Relaxed structures: BePbSb2

Biaxial strain was applied to BePbSb2 in the (100) plane. Positive strain is tensile. Indices refer to the conventional cell of the ordered crystal (I-42d). The atoms and the rest of the lattice relaxed, so that the only stress is the imposed one.

BePbSb2 (I-42d), relaxed in AM05 (VASP):
{"group": "I-42d", "cell": {"a": 6.123, "c": 12.377}, "sites": [["Be", "4a", 0, 0, 0], ["Pb", "4b", 0, 0, 0.5], ["Sb", "8d", 0.1826, 0.75, 0.125]]}

BePbSb2 (I-42d), relaxed in r2SCAN-L (VASP):
{"group": "I-42d", "cell": {"a": 6.17, "c": 12.406}, "sites": [["Be", "4a", 0, 0, 0], ["Pb", "4b", 0, 0, 0.5], ["Sb", "8d", 0.1838, 0.75, 0.125]]}

BePbSb2 (I-42d), relaxed in r2SCAN+D3(BJ) (VASP):
{"group": "I-42d", "cell": {"a": 6.125, "c": 12.334}, "sites": [["Be", "4a", 0, 0, 0], ["Pb", "4b", 0, 0, 0.5], ["Sb", "8d", 0.1848, 0.75, 0.125]]}

BePbSb2 (I-42d), -1% biaxial strain in the (100) plane, relaxed in r2SCAN (our DFT code):
{"group": "I2_12_12_1", "cell": {"a": 6.094, "b": 6.211, "c": 12.267}, "sites": [["Be", "4c", 0, 0.25, 0.6254], ["Pb", "4c", 0, 0.25, 0.1247], ["Sb", "4a", 0.1849, 0.5, 0.75], ["Sb", "4b", 0.25, 0.064, 0.5]]}

BePbSb2 (I-42d), -1% biaxial strain in the (100) plane, relaxed in PBEsol (our DFT code):
{"group": "I2_12_12_1", "cell": {"a": 6.037, "b": 6.162, "c": 12.201}, "sites": [["Be", "4c", 0, 0.25, 0.6256], ["Pb", "4c", 0, 0.25, 0.1245], ["Sb", "4a", 0.1813, 0.5, 0.75], ["Sb", "4b", 0.25, 0.068, 0.5]]}

BePbSb2 (I-42d), -1% biaxial strain in the (100) plane, relaxed in AM05 (VASP):
{"group": "I2_12_12_1", "cell": {"a": 6.061, "b": 6.184, "c": 12.255}, "sites": [["Be", "4c", 0, 0.25, 0.6256], ["Pb", "4c", 0, 0.25, 0.1246], ["Sb", "4a", 0.182, 0.5, 0.75], ["Sb", "4b", 0.25, 0.0671, 0.5]]}

BePbSb2 (I-42d), -1% biaxial strain in the (100) plane, relaxed in r2SCAN-L (VASP):
{"group": "I2_12_12_1", "cell": {"a": 6.108, "b": 6.229, "c": 12.282}, "sites": [["Be", "4c", 0, 0.25, 0.6255], ["Pb", "4c", 0, 0.25, 0.1246], ["Sb", "4a", 0.1832, 0.5, 0.75], ["Sb", "4b", 0.25, 0.0659, 0.5]]}

BePbSb2 (I-42d), -1% biaxial strain in the (100) plane, relaxed in r2SCAN+D3(BJ) (VASP):
{"group": "I2_12_12_1", "cell": {"a": 6.064, "b": 6.183, "c": 12.211}, "sites": [["Be", "4c", 0, 0.25, 0.6255], ["Pb", "4c", 0, 0.25, 0.1246], ["Sb", "4a", 0.1841, 0.5, 0.75], ["Sb", "4b", 0.25, 0.0649, 0.5]]}

BePbSb2 (I-42d), -1% biaxial strain in the (100) plane, relaxed in HSE06 (our DFT code):
{"group": "I2_12_12_1", "cell": {"a": 6.068, "b": 6.183, "c": 12.212}, "sites": [["Be", "4c", 0, 0.25, 0.6253], ["Pb", "4c", 0, 0.25, 0.1248], ["Sb", "4a", 0.1863, 0.5, 0.75], ["Sb", "4b", 0.25, 0.0624, 0.5]]}

BePbSb2 (I-42d), -1% biaxial strain in the (100) plane, relaxed in HSEsol (our DFT code):
{"group": "I2_12_12_1", "cell": {"a": 6.011, "b": 6.127, "c": 12.116}, "sites": [["Be", "4c", 0, 0.25, 0.6253], ["Pb", "4c", 0, 0.25, 0.1248], ["Sb", "4a", 0.1867, 0.5, 0.75], ["Sb", "4b", 0.25, 0.062, 0.5]]}

BePbSb2 (I-42d), +1% biaxial strain in the (100) plane, relaxed in r2SCAN (our DFT code):
{"group": "I2_12_12_1", "cell": {"a": 6.098, "b": 6.217, "c": 12.515}, "sites": [["Be", "4c", 0, 0.25, 0.6254], ["Pb", "4c", 0, 0.25, 0.1247], ["Sb", "4a", 0.1852, 0, 0.75], ["Sb", "4b", 0.25, 0.4363, 0.5]]}

BePbSb2 (I-42d), +1% biaxial strain in the (100) plane, relaxed in PBEsol (our DFT code):
{"group": "I2_12_12_1", "cell": {"a": 6.033, "b": 6.159, "c": 12.448}, "sites": [["Be", "4c", 0, 0.25, 0.6256], ["Pb", "4c", 0, 0.25, 0.1245], ["Sb", "4a", 0.1813, 0, 0.75], ["Sb", "4b", 0.25, 0.432, 0.5]]}

BePbSb2 (I-42d), +1% biaxial strain in the (100) plane, relaxed in AM05 (VASP):
{"group": "I2_12_12_1", "cell": {"a": 6.06, "b": 6.183, "c": 12.503}, "sites": [["Be", "4c", 0, 0.25, 0.6256], ["Pb", "4c", 0, 0.25, 0.1246], ["Sb", "4a", 0.1821, 0, 0.75], ["Sb", "4b", 0.25, 0.433, 0.5]]}

BePbSb2 (I-42d), +1% biaxial strain in the (100) plane, relaxed in r2SCAN-L (VASP):
{"group": "I2_12_12_1", "cell": {"a": 6.11, "b": 6.231, "c": 12.531}, "sites": [["Be", "4c", 0, 0.25, 0.6255], ["Pb", "4c", 0, 0.25, 0.1246], ["Sb", "4a", 0.1833, 0, 0.75], ["Sb", "4b", 0.25, 0.4342, 0.5]]}

BePbSb2 (I-42d), +1% biaxial strain in the (100) plane, relaxed in r2SCAN+D3(BJ) (VASP):
{"group": "I2_12_12_1", "cell": {"a": 6.065, "b": 6.186, "c": 12.458}, "sites": [["Be", "4c", 0, 0.25, 0.6255], ["Pb", "4c", 0, 0.25, 0.1246], ["Sb", "4a", 0.1844, 0, 0.75], ["Sb", "4b", 0.25, 0.4354, 0.5]]}

BePbSb2 (I-42d), +1% biaxial strain in the (100) plane, relaxed in HSE06 (our DFT code):
{"group": "I2_12_12_1", "cell": {"a": 6.076, "b": 6.191, "c": 12.458}, "sites": [["Be", "4c", 0, 0.25, 0.6253], ["Pb", "4c", 0, 0.25, 0.1248], ["Sb", "4a", 0.1868, 0, 0.75], ["Sb", "4b", 0.25, 0.4381, 0.5]]}

BePbSb2 (I-42d), +1% biaxial strain in the (100) plane, relaxed in HSEsol (our DFT code):
{"group": "I2_12_12_1", "cell": {"a": 6.016, "b": 6.133, "c": 12.361}, "sites": [["Be", "4c", 0, 0.25, 0.6253], ["Pb", "4c", 0, 0.25, 0.1248], ["Sb", "4a", 0.1871, 0, 0.75], ["Sb", "4b", 0.25, 0.4385, 0.5]]}

BePbSb2 (I-42d), +2% biaxial strain in the (100) plane, relaxed in r2SCAN (our DFT code):
{"group": "I2_12_12_1", "cell": {"a": 6.039, "b": 6.279, "c": 12.639}, "sites": [["Be", "4c", 0, 0.25, 0.6259], ["Pb", "4c", 0, 0.25, 0.1244], ["Sb", "4a", 0.1847, 0, 0.75], ["Sb", "4b", 0.25, 0.4368, 0.5]]}

BePbSb2 (I-42d), +2% biaxial strain in the (100) plane, relaxed in PBEsol (our DFT code):
{"group": "I2_12_12_1", "cell": {"a": 5.968, "b": 6.22, "c": 12.571}, "sites": [["Be", "4c", 0, 0.25, 0.6262], ["Pb", "4c", 0, 0.25, 0.1241], ["Sb", "4a", 0.1808, 0, 0.75], ["Sb", "4b", 0.25, 0.4323, 0.5]]}

BePbSb2 (I-42d), +2% biaxial strain in the (100) plane, relaxed in AM05 (VASP):
{"group": "I2_12_12_1", "cell": {"a": 5.998, "b": 6.245, "c": 12.626}, "sites": [["Be", "4c", 0, 0.25, 0.6261], ["Pb", "4c", 0, 0.25, 0.1242], ["Sb", "4a", 0.1816, 0, 0.75], ["Sb", "4b", 0.25, 0.4333, 0.5]]}

BePbSb2 (I-42d), +2% biaxial strain in the (100) plane, relaxed in r2SCAN-L (VASP):
{"group": "I2_12_12_1", "cell": {"a": 6.048, "b": 6.293, "c": 12.655}, "sites": [["Be", "4c", 0, 0.25, 0.626], ["Pb", "4c", 0, 0.25, 0.1242], ["Sb", "4a", 0.1828, 0, 0.75], ["Sb", "4b", 0.25, 0.4346, 0.5]]}

BePbSb2 (I-42d), +2% biaxial strain in the (100) plane, relaxed in r2SCAN+D3(BJ) (VASP):
{"group": "I2_12_12_1", "cell": {"a": 6.004, "b": 6.247, "c": 12.581}, "sites": [["Be", "4c", 0, 0.25, 0.6259], ["Pb", "4c", 0, 0.25, 0.1243], ["Sb", "4a", 0.1838, 0, 0.75], ["Sb", "4b", 0.25, 0.4358, 0.5]]}

BePbSb2 (I-42d), +2% biaxial strain in the (100) plane, relaxed in HSE06 (our DFT code):
{"group": "I2_12_12_1", "cell": {"a": 6.021, "b": 6.252, "c": 12.582}, "sites": [["Be", "4c", 0, 0.25, 0.6256], ["Pb", "4c", 0, 0.25, 0.1246], ["Sb", "4a", 0.1862, 0, 0.75], ["Sb", "4b", 0.25, 0.4389, 0.5]]}

BePbSb2 (I-42d), +2% biaxial strain in the (100) plane, relaxed in HSEsol (our DFT code):
{"group": "I2_12_12_1", "cell": {"a": 5.96, "b": 6.193, "c": 12.483}, "sites": [["Be", "4c", 0, 0.25, 0.6256], ["Pb", "4c", 0, 0.25, 0.1246], ["Sb", "4a", 0.1865, 0, 0.75], ["Sb", "4b", 0.25, 0.4393, 0.5]]}

BePbSb2 (I-42d), +2% biaxial strain in the (100) plane, other dimensions held, relaxed in r2SCAN (our DFT code):
{"group": "I2_12_12_1", "cell": {"a": 6.156, "b": 6.279, "c": 12.639}, "sites": [["Be", "4c", 0, 0.25, 0.6254], ["Pb", "4c", 0, 0.25, 0.1247], ["Sb", "4a", 0.1864, 0, 0.75], ["Sb", "4b", 0.25, 0.4376, 0.5]]}

BePbSb2 (I-42d), +2% biaxial strain in the (100) plane, other dimensions held, relaxed in PBEsol (our DFT code):
{"group": "I2_12_12_1", "cell": {"a": 6.098, "b": 6.22, "c": 12.571}, "sites": [["Be", "4c", 0, 0.25, 0.6256], ["Pb", "4c", 0, 0.25, 0.1246], ["Sb", "4a", 0.1826, 0, 0.75], ["Sb", "4b", 0.25, 0.4334, 0.5]]}

BePbSb2 (I-42d), +2% biaxial strain in the (100) plane, other dimensions held, relaxed in AM05 (VASP):
{"group": "I2_12_12_1", "cell": {"a": 6.122, "b": 6.245, "c": 12.626}, "sites": [["Be", "4c", 0, 0.25, 0.6255], ["Pb", "4c", 0, 0.25, 0.1246], ["Sb", "4a", 0.1834, 0, 0.75], ["Sb", "4b", 0.25, 0.4344, 0.5]]}

BePbSb2 (I-42d), +2% biaxial strain in the (100) plane, other dimensions held, relaxed in r2SCAN-L (VASP):
{"group": "I2_12_12_1", "cell": {"a": 6.17, "b": 6.293, "c": 12.655}, "sites": [["Be", "4c", 0, 0.25, 0.6255], ["Pb", "4c", 0, 0.25, 0.1247], ["Sb", "4a", 0.1844, 0, 0.75], ["Sb", "4b", 0.25, 0.4355, 0.5]]}

BePbSb2 (I-42d), +2% biaxial strain in the (100) plane, other dimensions held, relaxed in r2SCAN+D3(BJ) (VASP):
{"group": "I2_12_12_1", "cell": {"a": 6.125, "b": 6.247, "c": 12.581}, "sites": [["Be", "4c", 0, 0.25, 0.6254], ["Pb", "4c", 0, 0.25, 0.1247], ["Sb", "4a", 0.1856, 0, 0.75], ["Sb", "4b", 0.25, 0.4367, 0.5]]}

BePbSb2 (I-42d), +2% biaxial strain in the (100) plane, other dimensions held, relaxed in HSE06 (our DFT code):
{"group": "I2_12_12_1", "cell": {"a": 6.13, "b": 6.252, "c": 12.582}, "sites": [["Be", "4c", 0, 0.25, 0.6253], ["Pb", "4c", 0, 0.25, 0.1248], ["Sb", "4a", 0.188, 0, 0.75], ["Sb", "4b", 0.25, 0.4395, 0.5]]}

BePbSb2 (I-42d), +2% biaxial strain in the (100) plane, other dimensions held, relaxed in HSEsol (our DFT code):
{"group": "I2_12_12_1", "cell": {"a": 6.072, "b": 6.193, "c": 12.483}, "sites": [["Be", "4c", 0, 0.25, 0.6253], ["Pb", "4c", 0, 0.25, 0.1248], ["Sb", "4a", 0.1885, 0, 0.75], ["Sb", "4b", 0.25, 0.44, 0.5]]}
